Relaxed surfaces of Si2FeCo (Fm-3m)

Miller indices refer to the conventional cell with roughly a = 5.5 Å. A slab's termination, or an adsorbate's site, needn't be the most stable one. Unless it was free, the lattice is the bulk crystal's, which may come from another functional.

A (110) slab (4 Co, 4 Fe and 8 Si atoms, net moment 1.5 μB), relaxed in RPBE:
16
Lattice="3.95 0 0 0 5.5862 0 0 0 20.0651" pbc="T T F"
Si 1.975 1.426 6.979
Si 1.975 4.16 6.979
Fe 0 0 7.146
Co 0 2.793 7.196
Si 0 1.391 9.015
Si 0 4.195 9.015
Co 1.975 0 9.087
Fe 1.975 2.793 9.112
Fe 0 0 10.953
Co 0 2.793 10.978
Si 1.975 1.402 11.05
Si 1.975 4.184 11.05
Co 1.975 0 12.869
Fe 1.975 2.793 12.919
Si 0 1.367 13.086
Si 0 4.219 13.086

A (110) slab with H added as an adsorbate (8 Co, 8 Fe, 1 H and 16 Si atoms, net moment 2.1 μB), relaxed in RPBE with the first 16 atoms held:
33
Lattice="3.95 5.5862 0 -3.95 5.5862 0 0 0 20.0651" pbc="T T F"
Si -1.975 4.16 5.729
Si 1.975 4.16 5.729
Si -1.975 7.012 5.729
Si 1.975 7.012 5.729
Fe 0 0 5.896
Co 0 2.793 5.946
Fe 0 5.586 5.896
Co 0 8.379 5.946
Si 0 1.391 7.765
Si 0 4.195 7.765
Co -1.975 5.586 7.837
Co 1.975 5.586 7.837
Si 0 6.978 7.765
Si 0 9.781 7.765
Fe -1.975 2.793 7.862
Fe 1.975 2.793 7.862
Fe -0.001 0 9.706
Co -0.033 2.793 9.741
Fe -0.001 5.586 9.706
Co 0.032 8.379 9.741
Si -1.975 4.216 9.793
Si 1.975 4.181 9.787
Si -1.975 6.991 9.787
Si 1.975 6.956 9.793
Fe 1.974 2.793 11.642
Co -1.977 5.609 11.621
Co 1.974 5.564 11.621
Fe 1.973 8.379 11.683
Si -0.005 1.399 11.833
Si -0.005 4.188 11.833
Si 0.002 6.983 11.833
Si 0.002 9.775 11.832
H -1.972 2.794 13.207

A (110) slab with H added as an adsorbate (8 Co, 8 Fe, 1 H and 16 Si atoms, net moment 2.6 μB), relaxed in RPBE with the first 16 atoms held:
33
Lattice="3.95 5.5862 0 -3.95 5.5862 0 0 0 20.0651" pbc="T T F"
Si -1.975 4.16 5.729
Si 1.975 4.16 5.729
Si -1.975 7.012 5.729
Si 1.975 7.012 5.729
Fe 0 0 5.896
Co 0 2.793 5.946
Fe 0 5.586 5.896
Co 0 8.379 5.946
Si 0 1.391 7.765
Si 0 4.195 7.765
Co -1.975 5.586 7.837
Co 1.975 5.586 7.837
Si 0 6.978 7.765
Si 0 9.781 7.765
Fe -1.975 2.793 7.862
Fe 1.975 2.793 7.862
Co 0 2.793 9.726
Fe -3.917 5.586 9.728
Fe -0.033 5.586 9.726
Co 0 8.38 9.726
Si -1.975 4.175 9.797
Si 1.975 4.187 9.792
Si -1.975 6.997 9.797
Si 1.975 6.986 9.792
Co 1.974 5.586 11.61
Fe 1.975 2.796 11.659
Co -1.974 5.586 11.707
Fe 1.975 8.377 11.659
Si -0.015 1.38 11.808
Si 0.013 4.206 11.807
Si 0.013 6.966 11.807
Si -0.015 9.792 11.808
H -1.955 5.586 13.205

A (110) slab with H added as an adsorbate (8 Co, 8 Fe, 1 H and 16 Si atoms, net moment 2.5 μB), relaxed in RPBE with the first 16 atoms held:
33
Lattice="3.95 5.5862 0 -3.95 5.5862 0 0 0 20.0651" pbc="T T F"
Si -1.975 4.16 5.729
Si 1.975 4.16 5.729
Si -1.975 7.012 5.729
Si 1.975 7.012 5.729
Fe 0 0 5.896
Co 0 2.793 5.946
Fe 0 5.586 5.896
Co 0 8.379 5.946
Si 0 1.391 7.765
Si 0 4.195 7.765
Co -1.975 5.586 7.837
Co 1.975 5.586 7.837
Si 0 6.978 7.765
Si 0 9.781 7.765
Fe -1.975 2.793 7.862
Fe 1.975 2.793 7.862
Co 0.002 2.8 9.738
Fe -3.941 5.583 9.716
Fe -0.009 5.583 9.716
Co -0.002 8.386 9.738
Si -1.975 4.193 9.8
Si 1.975 4.174 9.794
Si -1.975 6.986 9.775
Si 1.975 6.986 9.793
Co 1.975 5.547 11.61
Fe -1.975 2.821 11.671
Co -1.975 5.661 11.655
Fe -1.975 8.304 11.679
Si -0.056 1.376 11.761
Si 0.056 6.962 11.761
Si 0.008 4.208 11.851
Si -0.008 9.794 11.851
H -1.975 6.888 12.785
